Relaxed crystal structures

ZrAl (Cmcm), relaxed in r2SCAN:
{"group": "Cmcm", "cell": {"a": 3.369, "b": 10.904, "c": 4.275}, "sites": [["Zr", "4c", 0, 0.1592, 0.25], ["Al", "4c", 0, 0.4289, 0.25]]}

ZrZn2Al (P4/mmm), relaxed in r2SCAN:
{"group": "P4/mmm", "cell": {"a": 4.024, "c": 4.08}, "sites": [["Zr", "1a", 0, 0, 0], ["Al", "1c", 0.5, 0.5, 0], ["Zn", "2e", 0, 0.5, 0.5]]}

ZrAlSi (I41/amd), relaxed in r2SCAN:
{"group": "I4_1/amd", "origin": 1, "cell": {"a": 3.829, "c": 28.596}, "sites": [["Zr", "8e", 0, 0, 0.1708], ["Si", "8e", 0, 0, 0.3428], ["Al", "4a", 0, 0, 0], ["Al", "4b", 0, 0, 0.5]]}

ZrAlSb (P4/nmm), relaxed in r2SCAN:
{"group": "P4/nmm", "origin": 2, "cell": {"a": 3.987, "c": 8.336}, "sites": [["Al", "2a", 0.75, 0.25, 0], ["Zr", "2c", 0.25, 0.25, 0.2726], ["Sb", "2c", 0.25, 0.25, 0.6511]]}

ZrAlSn (P4/nmm), relaxed in r2SCAN:
{"group": "P4/nmm", "origin": 2, "cell": {"a": 4.072, "c": 7.657}, "sites": [["Al", "2a", 0.75, 0.25, 0], ["Zr", "2c", 0.25, 0.25, 0.3054], ["Sn", "2c", 0.25, 0.25, 0.6886]]}

Zr2Al5Sn (P4/mmm), relaxed in r2SCAN:
{"group": "P4/mmm", "cell": {"a": 4.008, "c": 9.128}, "sites": [["Zr", "1a", 0, 0, 0], ["Sn", "1c", 0.5, 0.5, 0], ["Zr", "1d", 0.5, 0.5, 0.5], ["Al", "1b", 0, 0, 0.5], ["Al", "4i", 0, 0.5, 0.2618]]}

Zr3Al5Sn2 (Cmmm), relaxed in r2SCAN:
{"group": "Cmmm", "cell": {"a": 4.035, "b": 24.062, "c": 4.022}, "sites": [["Zr", "2a", 0, 0, 0], ["Al", "2c", 0.5, 0, 0.5], ["Al", "4j", 0, 0.0918, 0.5], ["Al", "4i", 0, 0.4095, 0], ["Zr", "4j", 0, 0.3119, 0.5], ["Sn", "4i", 0, 0.2026, 0]]}

Zr3Al5Sb2 (Cmmm), relaxed in r2SCAN:
{"group": "Cmmm", "cell": {"a": 4.023, "b": 24.389, "c": 3.997}, "sites": [["Zr", "2a", 0, 0, 0], ["Al", "2c", 0.5, 0, 0.5], ["Al", "4j", 0, 0.089, 0.5], ["Al", "4i", 0, 0.4111, 0], ["Zr", "4j", 0, 0.3153, 0.5], ["Sb", "4i", 0, 0.1992, 0]]}

Zr2GaAl2Sn (Pmma), relaxed in r2SCAN:
{"group": "Pmma", "cell": {"a": 4.006, "b": 4.054, "c": 14.428}, "sites": [["Sn", "2e", 0.25, 0, 0.0803], ["Zr", "2f", 0.25, 0.5, 0.9002], ["Al", "2f", 0.25, 0.5, 0.2619], ["Al", "2e", 0.25, 0, 0.7368], ["Zr", "2e", 0.25, 0, 0.4152], ["Ga", "2f", 0.25, 0.5, 0.5704]]}

Zr3Al3Si4 (Cmmm), relaxed in r2SCAN:
{"group": "Cmmm", "cell": {"a": 3.802, "b": 23.378, "c": 3.781}, "sites": [["Zr", "2a", 0, 0, 0], ["Al", "2c", 0.5, 0, 0.5], ["Al", "4j", 0, 0.0951, 0.5], ["Si", "4i", 0, 0.4072, 0], ["Zr", "4j", 0, 0.3122, 0.5], ["Si", "4i", 0, 0.2163, 0]]}

ZrGa2Al (I-4m2), relaxed in r2SCAN:
{"group": "I-4m2", "cell": {"a": 3.888, "c": 9.136}, "sites": [["Zr", "2a", 0, 0, 0], ["Ga", "2b", 0, 0, 0.5], ["Al", "2c", 0, 0.5, 0.25], ["Ga", "2d", 0, 0.5, 0.75]]}
